Relaxed structures: Ru(0001) on YVO4(110) (zircon structure)

The metal film is strained to fit the substrate, and the learned potential PET-MAD placed it. DFT then relaxed the substrate's upper half and the film's two nearest planes, with the rest of the film rigid.

The substrate's slab alone (48 O, 12 V and 12 Y atoms), relaxed in r2SCAN+rVV10:
72
Lattice="-8.5233 5.3203 0 -0.7199 -10.6407 0 0 0 28.8702" pbc="T T F"
O -6.303 -6.769 5.501
O -6.264 -3.868 5.5
O -0.342 -3.868 5.5
O -8.904 -1.449 5.501
O -2.982 -1.449 5.501
O -2.943 1.452 5.5
V -6.285 -5.318 6.372
V -0.363 -5.318 6.372
V -2.964 0.002 6.372
Y -2.022 -7.979 6.578
Y -4.623 -2.659 6.578
Y -7.224 2.661 6.578
O -7.711 -5.681 7.323
O -1.789 -5.681 7.323
O -4.861 -4.957 7.325
O -4.39 -0.36 7.323
O -7.462 0.364 7.325
O -1.539 0.364 7.325
O -3.599 -7.559 8.085
O -8.97 -3.08 8.087
O -3.048 -3.08 8.087
O -6.2 -2.239 8.085
O -0.277 -2.239 8.085
O -5.649 2.24 8.087
Y -3.323 -5.32 8.95
Y -5.924 0 8.95
Y -0.002 0 8.95
V -7.584 -2.66 9
V -1.662 -2.66 9
V -4.263 2.66 9
O -5.191 -6.565 9.915
O -7.373 -4.075 9.915
O -1.451 -4.075 9.915
O -7.792 -1.245 9.915
O -1.87 -1.245 9.915
O -4.052 1.245 9.915
O -1.811 -9.396 10.573
O -2.23 -6.565 10.573
O -4.412 -4.075 10.573
O -4.831 -1.245 10.573
O -7.013 1.245 10.573
O -7.432 4.075 10.573
V -2.022 -7.981 11.488
Y -6.285 -5.32 11.537
Y -0.363 -5.32 11.537
V -4.623 -2.66 11.488
Y -2.964 0 11.537
V -7.224 2.66 11.488
O -3.408 -8.401 12.401
O -0.638 -7.559 12.403
O -6.009 -3.08 12.401
O -3.239 -2.238 12.403
O -8.61 2.24 12.401
O -5.84 3.082 12.403
O -4.752 -5.68 13.165
O -7.825 -4.957 13.157
O -1.903 -4.957 13.157
O -7.353 -0.36 13.165
O -1.431 -0.36 13.165
O -4.504 0.363 13.157
Y -7.585 -2.66 13.909
Y -1.662 -2.66 13.909
Y -4.263 2.661 13.909
V -3.324 -5.319 14.114
V -5.925 0.001 14.114
V -0.003 0.001 14.114
O -0.699 -9.191 14.987
O -3.341 -6.769 14.984
O -3.3 -3.87 14.987
O -5.942 -1.449 14.984
O -5.901 1.45 14.987
O -8.543 3.871 14.984

The strained film alone (64 Ru atoms), relaxed in r2SCAN+rVV10:
64
Lattice="-8.5233 5.3203 0 -0.7199 -10.6407 0 0 0 28.8702" pbc="T T F"
Ru -1.941 -9 17.257
Ru -4.071 -7.67 17.257
Ru -6.202 -6.34 17.257
Ru -1.761 -6.34 17.257
Ru -8.333 -5.01 17.257
Ru -3.891 -5.01 17.257
Ru -6.022 -3.68 17.257
Ru -1.581 -3.68 17.257
Ru -8.153 -2.35 17.257
Ru -3.712 -2.35 17.257
Ru -5.842 -1.02 17.257
Ru -1.401 -1.02 17.257
Ru -7.973 0.31 17.257
Ru -3.532 0.31 17.257
Ru -5.662 1.641 17.257
Ru -7.793 2.971 17.257
Ru -2.564 -7.627 19.359
Ru -4.695 -6.297 19.359
Ru -6.826 -4.967 19.359
Ru -2.384 -4.967 19.359
Ru -8.956 -3.637 19.359
Ru -4.515 -3.637 19.359
Ru -6.646 -2.307 19.359
Ru -2.204 -2.307 19.359
Ru -8.777 -0.977 19.359
Ru -4.335 -0.977 19.359
Ru -6.466 0.353 19.359
Ru -2.024 0.353 19.359
Ru -8.597 1.683 19.359
Ru -4.155 1.683 19.359
Ru -6.286 3.013 19.359
Ru -8.417 4.343 19.359
Ru -1.933 -8.989 21.521
Ru -4.064 -7.659 21.521
Ru -6.195 -6.329 21.521
Ru -1.753 -6.329 21.521
Ru -8.326 -4.999 21.521
Ru -3.884 -4.999 21.521
Ru -6.015 -3.669 21.521
Ru -1.574 -3.669 21.521
Ru -8.146 -2.339 21.521
Ru -3.704 -2.339 21.521
Ru -5.835 -1.009 21.521
Ru -1.394 -1.009 21.521
Ru -7.966 0.321 21.521
Ru -3.524 0.321 21.521
Ru -5.655 1.651 21.521
Ru -7.786 2.981 21.521
Ru -2.584 -7.659 23.649
Ru -4.715 -6.329 23.649
Ru -6.845 -4.999 23.649
Ru -2.404 -4.999 23.649
Ru -8.976 -3.669 23.649
Ru -4.535 -3.669 23.649
Ru -6.665 -2.339 23.649
Ru -2.224 -2.339 23.649
Ru -8.796 -1.009 23.649
Ru -4.355 -1.009 23.649
Ru -6.485 0.321 23.649
Ru -2.044 0.321 23.649
Ru -8.616 1.651 23.649
Ru -4.175 1.651 23.649
Ru -6.305 2.981 23.649
Ru -8.436 4.311 23.649
